Relaxed structures: Fd-3m Si(111) on P-3m1 BaMg2Bi2(0001)

7 cells of Si(111) on 4 of BaMg2Bi2(0001), with [3-1-2] along [11-20]; the film is strained by −4.3% and −4.3% in the plane and +2.4% along its normal. The learned potential PET-MAD placed the film on the substrate, for up to three pairs of terminations. DFT then relaxed up to 6 Å on each side of the interface, with the rest of the substrate held and the rest of the film rigid, and the same atoms of each slab alone.

The interface (Ba12Bi24H7Mg24Si112), relaxed in r2SCAN+rVV10:
179
Lattice="9.721 0 0 -4.8605 8.4186 0 0 0 64" pbc="T T F"
Mg 2.427 1.406 7.26
Mg 7.288 1.406 7.26
Mg -0.003 5.615 7.26
Mg 4.857 5.615 7.26
Bi -0.001 2.807 7.812
Bi 4.86 2.807 7.812
Bi -2.431 7.017 7.812
Bi 2.43 7.017 7.812
Ba 0.003 0.004 10.112
Ba 4.863 0.004 10.112
Ba -2.428 4.213 10.112
Ba 2.433 4.213 10.112
Bi 2.43 1.403 12.315
Bi 7.291 1.403 12.315
Bi 0 5.612 12.315
Bi 4.861 5.612 12.315
Mg 0 2.806 13.247
Mg 4.86 2.806 13.247
Mg -2.43 7.016 13.247
Mg 2.43 7.016 13.247
Mg 2.43 1.403 15.262
Mg 7.291 1.403 15.262
Mg 0 5.612 15.262
Mg 4.861 5.612 15.262
Bi 0 2.806 16.194
Bi 4.86 2.806 16.194
Bi -2.43 7.016 16.194
Bi 2.43 7.016 16.194
Ba 0 0 18.378
Ba 4.861 0 18.378
Ba -2.43 4.209 18.378
Ba 2.43 4.209 18.378
Bi 2.43 1.403 20.563
Bi 7.291 1.403 20.563
Bi 0 5.612 20.563
Bi 4.861 5.612 20.563
Mg 0 2.806 21.495
Mg 4.86 2.806 21.495
Mg -2.43 7.016 21.495
Mg 2.43 7.016 21.495
Mg 2.43 1.403 23.51
Mg 7.291 1.403 23.51
Mg 0 5.612 23.51
Mg 4.861 5.612 23.51
Bi 0 2.806 24.442
Bi 4.86 2.806 24.442
Bi -2.43 7.016 24.442
Bi 2.43 7.016 24.442
Ba 0.036 0.076 26.586
Ba -2.387 4.141 26.586
Ba 2.346 4.202 26.587
Ba 0.002 8.414 26.741
Bi 4.856 5.612 28.099
Bi 2.442 1.113 29.179
Bi 7.04 1.546 29.176
Bi 0.236 5.755 29.178
Mg 0.005 2.804 29.538
Mg 4.6 3.229 29.674
Mg -2.672 6.571 29.674
Mg 2.923 7.035 29.665
Si 2.733 0.491 31.909
Si 6.346 1.585 31.91
Si 3.5 4.069 31.886
Si -2.866 5.19 31.885
Si 0.625 6.319 31.908
Si 4.193 7.538 31.89
Si -0.009 2.794 32.051
Si -1.454 6.819 32.746
Si 0.652 0.77 32.847
Si 4.219 2.059 32.757
Si 1.441 4.371 32.844
Si 2.111 7.948 32.759
Si 7.65 3.26 32.852
Si 4.87 5.607 32.925
Si 4.168 1.97 35.123
Si -1.398 6.824 35.116
Si 2.042 7.996 35.126
Si 0.684 0.764 35.176
Si 7.602 3.196 35.179
Si 1.389 4.41 35.173
Si 4.846 5.596 35.225
Si 8.315 1.18 36.021
Si 2.088 2.387 36.018
Si -0.702 4.813 36.017
Si -0.008 8.405 36.038
Si 5.533 3.579 36.056
Si 2.767 6.02 36.054
Si -3.457 7.196 36.054
Si 8.319 1.187 38.38
Si 2.07 2.39 38.38
Si 5.542 3.592 38.38
Si -0.707 4.795 38.38
Si 2.765 5.998 38.38
Si -3.485 7.2 38.38
Si -0.013 8.403 38.38
Si 2.765 0.385 39.244
Si 6.236 1.588 39.244
Si -0.013 2.791 39.244
Si 3.459 3.993 39.244
Si -2.79 5.196 39.244
Si 0.682 6.399 39.244
Si 4.153 7.601 39.244
Si 2.765 0.385 41.59
Si 6.236 1.588 41.59
Si -0.013 2.791 41.59
Si 3.459 3.993 41.59
Si -2.79 5.196 41.59
Si 0.682 6.399 41.59
Si 4.153 7.601 41.59
Si 0.682 0.786 42.454
Si 4.153 1.989 42.454
Si 7.625 3.192 42.454
Si 1.376 4.394 42.454
Si 4.848 5.597 42.454
Si -1.401 6.8 42.454
Si 2.07 8.002 42.454
Si 0.682 0.786 44.8
Si 4.153 1.989 44.8
Si 7.625 3.192 44.8
Si 1.376 4.394 44.8
Si 4.848 5.597 44.8
Si -1.401 6.8 44.8
Si 2.07 8.002 44.8
Si 8.319 1.187 45.664
Si 2.07 2.39 45.664
Si 5.542 3.592 45.664
Si -0.707 4.795 45.664
Si 2.765 5.998 45.664
Si -3.485 7.201 45.664
Si -0.013 8.403 45.664
Si 8.319 1.187 48.01
Si 2.07 2.39 48.01
Si 5.542 3.592 48.01
Si -0.707 4.795 48.01
Si 2.765 5.998 48.01
Si -3.485 7.2 48.01
Si -0.013 8.403 48.01
Si 2.765 0.385 48.874
Si 6.236 1.588 48.874
Si -0.013 2.791 48.874
Si 3.459 3.993 48.874
Si -2.79 5.196 48.874
Si 0.682 6.399 48.874
Si 4.153 7.601 48.874
Si 2.766 0.394 51.214
Si 6.238 1.597 51.214
Si -0.012 2.8 51.214
Si 3.46 4.002 51.214
Si -2.789 5.205 51.214
Si 0.683 6.408 51.214
Si 4.154 7.61 51.214
Si 0.683 0.796 52.074
Si 4.155 1.999 52.074
Si 7.627 3.202 52.074
Si 1.377 4.404 52.074
Si 4.849 5.607 52.074
Si -1.4 6.81 52.074
Si 2.072 8.012 52.074
Si 0.682 0.801 54.412
Si 4.154 2.004 54.412
Si 7.626 3.206 54.412
Si 1.377 4.409 54.412
Si 4.848 5.612 54.412
Si -1.401 6.814 54.412
Si 2.071 8.017 54.412
Si 4.848 0 55.25
Si 8.32 1.203 55.25
Si 2.071 2.405 55.25
Si 5.542 3.608 55.25
Si -0.707 4.811 55.25
Si 2.765 6.013 55.25
Si -3.484 7.216 55.25
H 4.849 0.005 56.742
H 8.321 1.207 56.742
H 2.071 2.41 56.742
H 5.543 3.613 56.742
H -0.706 4.815 56.742
H 2.766 6.018 56.742
H -3.483 7.221 56.742

The strained slab of Fd-3m Si(111) alone (H7Si112), relaxed in r2SCAN+rVV10:
119
Lattice="9.721 0 0 -4.8605 8.4186 0 0 0 38.4" pbc="T T F"
Si 0.668 3.493 6.071
Si -2.36 5.869 6.409
Si 1.097 6.96 6.727
Si -1.453 3.836 6.842
Si 1.138 1.515 7.064
Si 3.255 0.875 7.324
Si 5.49 6.124 7.676
Si 1.507 4.897 7.781
Si -0.969 7.133 7.802
Si 3.813 4.653 7.858
Si 6.98 2.308 8.004
Si 4.666 2.528 7.997
Si 4.724 8.291 7.995
Si 2.406 8.4 8.047
Si 0.58 0.671 10.146
Si 1.299 4.389 10.095
Si 4.796 5.488 10.111
Si -1.413 6.779 10.11
Si 4.125 1.965 10.245
Si 7.553 3.09 10.191
Si 2.057 7.979 10.303
Si 1.981 2.351 10.959
Si -0.771 4.756 11
Si -3.507 7.119 11.018
Si 8.3 1.153 11.138
Si 5.514 3.554 11.11
Si 2.725 5.926 11.056
Si -0.06 8.356 11.072
Si 8.318 1.184 13.401
Si 2.069 2.386 13.401
Si 5.541 3.589 13.401
Si -0.708 4.792 13.401
Si 2.764 5.994 13.401
Si -3.486 7.197 13.401
Si -0.014 8.4 13.401
Si 2.764 0.382 14.265
Si 6.235 1.585 14.265
Si -0.014 2.787 14.265
Si 3.458 3.99 14.265
Si -2.791 5.193 14.265
Si 0.68 6.395 14.265
Si 4.152 7.598 14.265
Si 2.764 0.382 16.611
Si 6.235 1.585 16.611
Si -0.014 2.787 16.611
Si 3.458 3.99 16.611
Si -2.791 5.193 16.611
Si 0.68 6.395 16.611
Si 4.152 7.598 16.611
Si 0.68 0.783 17.475
Si 4.152 1.986 17.475
Si 7.624 3.188 17.475
Si 1.375 4.391 17.475
Si 4.847 5.593 17.475
Si -1.403 6.796 17.475
Si 2.069 7.999 17.475
Si 0.68 0.783 19.821
Si 4.152 1.986 19.821
Si 7.624 3.188 19.821
Si 1.375 4.391 19.821
Si 4.847 5.593 19.821
Si -1.403 6.796 19.821
Si 2.069 7.999 19.821
Si 8.318 1.184 20.685
Si 2.069 2.386 20.685
Si 5.541 3.589 20.685
Si -0.708 4.792 20.685
Si 2.764 5.994 20.685
Si -3.486 7.197 20.685
Si -0.014 8.4 20.685
Si 8.318 1.184 23.031
Si 2.069 2.386 23.031
Si 5.541 3.589 23.031
Si -0.708 4.792 23.031
Si 2.764 5.994 23.031
Si -3.486 7.197 23.031
Si -0.014 8.4 23.031
Si 2.764 0.382 23.895
Si 6.235 1.585 23.895
Si -0.014 2.787 23.895
Si 3.458 3.99 23.895
Si -2.791 5.193 23.895
Si 0.68 6.395 23.895
Si 4.152 7.598 23.895
Si 2.765 0.391 26.235
Si 6.237 1.594 26.235
Si -0.013 2.796 26.235
Si 3.459 3.999 26.235
Si -2.79 5.202 26.235
Si 0.682 6.404 26.235
Si 4.153 7.607 26.235
Si 0.682 0.793 27.095
Si 4.154 1.996 27.095
Si 7.626 3.198 27.095
Si 1.376 4.401 27.095
Si 4.848 5.604 27.095
Si -1.401 6.806 27.095
Si 2.071 8.009 27.095
Si 0.681 0.798 29.433
Si 4.153 2 29.433
Si 7.625 3.203 29.433
Si 1.375 4.406 29.433
Si 4.847 5.608 29.433
Si -1.402 6.811 29.433
Si 2.07 8.014 29.433
Si 8.319 1.2 30.271
Si 2.07 2.402 30.271
Si 5.541 3.605 30.271
Si -0.708 4.808 30.271
Si 2.764 6.01 30.271
Si -3.485 7.213 30.271
Si -0.014 8.415 30.271
H 4.848 0.001 31.763
H 8.319 1.204 31.763
H 2.07 2.407 31.763
H 5.542 3.609 31.763
H -0.707 4.812 31.763
H 2.765 6.014 31.763
H -3.485 7.217 31.763
